Relaxed structures: C2/m AlWO4(20-1) on I-42d CuInSe2(101)

1 cell of AlWO4(20-1) on 1 of CuInSe2(101), with [010] along [010]; the film is strained by +3.0% and +1.3% in the plane and −0.7% along its normal. The learned potential PET-MAD placed the film on the substrate, for up to three pairs of terminations. DFT then relaxed up to 6 Å on each side of the interface, with the rest of the substrate held and the rest of the film rigid, and the same atoms of each slab alone.

The interface (14 Al, 10 Cu, 10 In, 56 O, 20 Se and 14 W atoms), relaxed in r2SCAN+rVV10:
124
Lattice="5.7861 0 0 2.893 6.4874 0 0 0 64" pbc="T T F"
Se 1.609 2.059 7.717
Cu 5.787 0.679 8.491
Cu 6.081 3.376 9.086
Se 7.09 5.729 9.265
In 2.775 1.387 9.909
Se 4.431 3.284 10.724
In 2.871 5.309 11.313
Se 1.455 0.802 12.115
Cu 5.786 2.654 12.607
Se 7.058 4.598 13.255
Cu 2.893 0.055 13.902
Se 4.34 1.922 14.393
In 2.893 3.944 15.197
Se 4.514 5.888 15.844
In 5.786 1.345 16.491
Se 7.233 3.368 17.295
Cu 5.786 5.234 17.786
Se 4.165 0.691 18.433
Cu 2.893 2.635 19.081
Se 4.34 4.502 19.572
In 5.786 0.037 20.375
Se 1.621 1.981 21.023
In 5.786 3.926 21.67
Se 7.233 5.948 22.474
Cu 2.893 1.327 22.965
Se 4.165 3.271 23.612
Cu 2.893 5.216 24.26
Se 1.446 0.595 24.751
In 5.786 2.617 25.554
Se 7.407 4.561 26.202
In 2.893 0.018 26.849
Se 4.332 2.045 27.641
Cu 2.84 3.872 28.185
Se 4.158 5.816 28.743
Cu 5.748 1.248 29.419
Se 1.418 3.11 29.971
In 5.828 5.219 30.679
Se 4.553 0.589 31.366
In 3.07 2.587 31.976
Se 4.122 4.89 32.601
O 1.79 1.971 33.715
O 4.553 1.995 34.049
W 6.156 1.876 35.184
O 6.113 3.869 35.189
Al 4.587 5.044 35.171
O 3.136 6.42 35.16
O 6.034 6.387 35.161
W 3.029 1.856 35.254
O 3.062 3.871 35.265
Al 7.481 5.146 35.486
O 4.611 1.89 36.535
O 1.673 1.903 36.7
O 4.591 5.137 37.038
O 7.476 5.194 37.275
Al 4.591 1.879 38.409
O 0.278 0.599 38.513
O 3.109 0.605 38.503
O 3.164 3.222 38.501
O 6.008 3.226 38.511
W 3.276 5.158 38.532
W 5.899 5.159 38.534
Al 1.692 1.949 38.603
O 7.48 5.138 39.804
O 4.587 5.175 40.002
O 4.587 1.884 40.292
O 1.694 1.922 40.49
Al 7.48 5.118 41.669
W 3.269 1.905 41.773
W 5.905 1.905 41.773
O 3.166 3.838 41.77
O 6.007 3.838 41.77
O 3.115 6.461 41.778
O 6.06 6.462 41.778
Al 4.587 5.18 41.878
O 1.694 1.89 43.057
O 4.587 1.928 43.255
O 7.48 5.124 43.545
O 4.587 5.162 43.743
Al 1.694 1.871 44.922
O 3.166 0.591 45.023
O 6.007 0.591 45.023
O 3.115 3.214 45.031
O 6.06 3.214 45.031
W 3.012 5.145 45.026
W 6.162 5.145 45.026
Al 4.587 1.933 45.131
O 4.587 5.13 46.31
O 7.48 5.168 46.508
O 1.694 1.877 46.798
O 4.587 1.915 46.996
Al 4.587 5.111 48.175
W 3.012 1.898 48.279
W 6.162 1.898 48.279
O 3.114 3.831 48.276
O 6.059 3.831 48.275
O 3.167 6.454 48.284
O 6.008 6.454 48.284
Al 7.48 5.173 48.384
O 4.587 1.883 49.563
O 1.694 1.92 49.761
O 4.587 5.117 50.051
O 7.48 5.155 50.248
Al 4.586 1.859 51.465
W 3.273 5.143 51.514
W 5.902 5.143 51.514
O 0.279 0.595 51.568
O 3.109 0.595 51.573
O 3.185 3.198 51.574
O 5.987 3.2 51.573
Al 1.693 1.941 51.657
O 7.481 5.113 52.809
O 4.585 5.166 52.991
O 4.585 1.859 53.453
O 1.692 1.905 53.571
Al 7.479 5.06 54.6
Al 4.587 5.12 54.763
W 3.233 1.849 54.911
W 5.942 1.848 54.917
O 3.158 3.885 54.942
O 6.015 3.889 54.943
O 6.068 6.346 54.95
O 3.104 6.342 54.952
O 1.692 1.843 56.032
O 4.59 1.959 56.273

The strained slab of C2/m AlWO4(20-1) alone (14 Al, 56 O and 14 W atoms), relaxed in r2SCAN+rVV10:
84
Lattice="5.7861 0 0 2.893 6.4874 0 0 0 35.84" pbc="T T F"
O 1.696 1.626 6.716
O 4.589 2.096 6.912
O 3.099 3.996 8.005
O 6.078 3.996 8.005
W 3.027 2.045 8.051
W 6.151 2.045 8.051
O 3.144 6.449 8.066
O 6.033 6.45 8.066
Al 4.589 5.265 8.182
Al 7.482 5.316 8.358
O 4.589 1.9 9.406
O 1.696 1.924 9.538
O 4.589 5.115 9.965
O 7.482 5.163 10.164
Al 4.589 1.86 11.271
O 0.281 0.582 11.393
O 3.11 0.582 11.393
O 3.162 3.206 11.399
O 6.015 3.206 11.398
W 3.269 5.137 11.436
W 5.908 5.137 11.436
Al 1.696 1.919 11.471
O 7.482 5.123 12.697
O 4.589 5.161 12.895
O 4.589 1.87 13.185
O 1.696 1.908 13.383
Al 7.482 5.104 14.562
W 3.271 1.891 14.666
W 5.907 1.891 14.666
O 3.168 3.824 14.662
O 6.009 3.824 14.663
O 3.117 6.447 14.671
O 6.061 6.447 14.671
Al 4.589 5.166 14.771
O 1.696 1.876 15.95
O 4.589 1.913 16.148
O 7.482 5.11 16.438
O 4.588 5.148 16.636
Al 1.696 1.857 17.815
O 3.168 0.577 17.915
O 6.009 0.577 17.916
O 3.117 3.2 17.924
O 6.061 3.2 17.924
W 3.014 5.131 17.919
W 6.164 5.131 17.919
Al 4.589 1.919 18.024
O 4.589 5.116 19.203
O 7.482 5.154 19.401
O 1.696 1.863 19.691
O 4.588 1.901 19.888
Al 4.589 5.097 21.068
W 3.014 1.884 21.172
W 6.164 1.884 21.172
O 3.116 3.817 21.169
O 6.061 3.817 21.168
O 3.168 6.44 21.177
O 6.01 6.44 21.177
Al 7.482 5.159 21.276
O 4.589 1.869 22.456
O 1.696 1.906 22.654
O 4.589 5.103 22.944
O 7.482 5.141 23.141
Al 4.588 1.844 24.358
W 3.275 5.128 24.407
W 5.904 5.128 24.407
O 0.281 0.581 24.461
O 3.111 0.58 24.465
Al 1.695 1.927 24.55
O 3.187 3.184 24.466
O 5.989 3.185 24.466
O 7.483 5.098 25.701
O 4.587 5.151 25.884
O 4.587 1.845 26.346
O 1.694 1.891 26.464
Al 7.481 5.046 27.492
Al 4.588 5.106 27.656
W 3.235 1.834 27.804
W 5.944 1.833 27.809
O 3.16 3.871 27.835
O 6.017 3.874 27.836
O 3.106 6.328 27.844
O 6.07 6.331 27.842
O 1.694 1.829 28.925
O 4.591 1.945 29.166

The interface (14 Al, 10 Cu, 10 In, 56 O, 20 Se and 14 W atoms), relaxed in r2SCAN+rVV10:
124
Lattice="5.7861 0 0 2.893 6.4874 0 0 0 61.44" pbc="T T F"
Se 7.171 5.8 6.503
Se 4.601 3.359 7.671
In 3.33 1.174 7.879
In 2.916 5.156 8.445
Se 1.32 0.78 9.406
Cu 5.642 2.715 9.728
Se 7.078 4.567 10.441
Cu 2.911 0.029 11.07
Se 4.328 1.921 11.597
In 2.893 3.944 12.392
Se 4.514 5.888 13.039
In 5.786 1.345 13.687
Se 7.233 3.368 14.49
Cu 5.786 5.234 14.981
Se 4.165 0.691 15.629
Cu 2.893 2.635 16.276
Se 4.34 4.502 16.767
In 5.786 0.037 17.571
Se 1.621 1.981 18.218
In 5.786 3.926 18.865
Se 7.233 5.948 19.669
Cu 2.893 1.327 20.16
Se 4.165 3.271 20.808
Cu 2.893 5.216 21.455
Se 1.446 0.595 21.946
In 5.786 2.617 22.75
Se 7.407 4.561 23.397
In 2.893 0.018 24.044
Se 4.34 2.041 24.848
Cu 2.893 3.907 25.339
Se 4.165 5.852 25.986
Cu 5.719 1.256 26.686
Se 1.41 3.134 27.062
In 5.851 5.208 27.88
Se 4.531 0.65 28.706
In 2.831 2.577 29.174
Se 4.173 4.724 29.785
Cu 5.817 0.141 30.732
Cu 5.799 3.876 31.196
Se 1.427 2.048 31.27
O 8.218 5.61 32.406
O 5.353 5.326 32.678
O 3.901 0.931 33.835
O 3.848 3.424 33.806
O 0.917 0.899 33.922
Al 2.408 2.118 33.877
O 6.773 3.45 33.926
W 3.758 5.403 33.875
W 6.906 5.404 33.879
Al 5.298 2.187 34.146
O 5.323 5.441 35.195
O 8.222 5.467 35.366
O 2.432 2.174 35.725
O 5.308 2.223 35.942
Al 5.319 5.423 37.068
O 1.004 0.277 37.187
O 3.847 0.274 37.187
W 1.11 2.209 37.206
W 3.737 2.209 37.209
O 3.842 4.14 37.176
O 6.795 4.138 37.173
Al 8.213 5.491 37.273
O 5.317 2.191 38.475
O 2.424 2.229 38.673
O 5.318 5.425 38.964
O 8.21 5.463 39.161
Al 5.317 2.172 40.341
O 1.004 0.892 40.441
O 3.845 0.892 40.441
O 3.897 3.515 40.45
O 6.738 3.515 40.45
W 4 5.446 40.445
W 6.635 5.446 40.445
Al 2.424 2.234 40.549
O 2.424 5.431 41.728
O 5.317 5.469 41.926
O 5.318 2.178 42.217
O 2.424 2.216 42.414
Al 2.424 5.412 43.594
O 0.952 0.268 43.702
O 3.897 0.268 43.702
W 4 2.199 43.698
W 6.635 2.199 43.698
O 3.897 4.132 43.694
O 6.738 4.132 43.694
Al 5.317 5.474 43.802
O 2.424 2.184 44.981
O 5.317 2.221 45.179
O 2.425 5.418 45.47
O 5.317 5.456 45.667
Al 2.424 2.164 46.847
O 0.952 0.885 46.947
O 3.897 0.885 46.947
O 3.845 3.508 46.955
O 6.79 3.508 46.955
W 3.742 5.439 46.951
W 6.893 5.439 46.95
Al 5.317 2.227 47.055
O 5.317 5.424 48.234
O 8.21 5.462 48.432
O 2.425 2.171 48.722
O 5.317 2.209 48.92
Al 5.316 5.4 50.136
O 1.023 0.252 50.245
O 3.825 0.253 50.244
W 1.11 2.196 50.185
W 3.739 2.196 50.185
O 3.839 4.136 50.244
O 6.796 4.136 50.239
Al 8.21 5.482 50.328
O 5.318 2.166 51.48
O 2.422 2.219 51.663
O 5.316 5.4 52.125
O 8.209 5.447 52.242
Al 5.317 2.114 53.271
Al 2.424 2.174 53.434
O 0.995 0.939 53.614
O 3.852 0.942 53.614
O 3.905 3.399 53.621
O 6.728 3.396 53.623
W 3.964 5.39 53.583
W 6.672 5.389 53.588
O 2.422 5.384 54.703
O 5.32 5.5 54.945
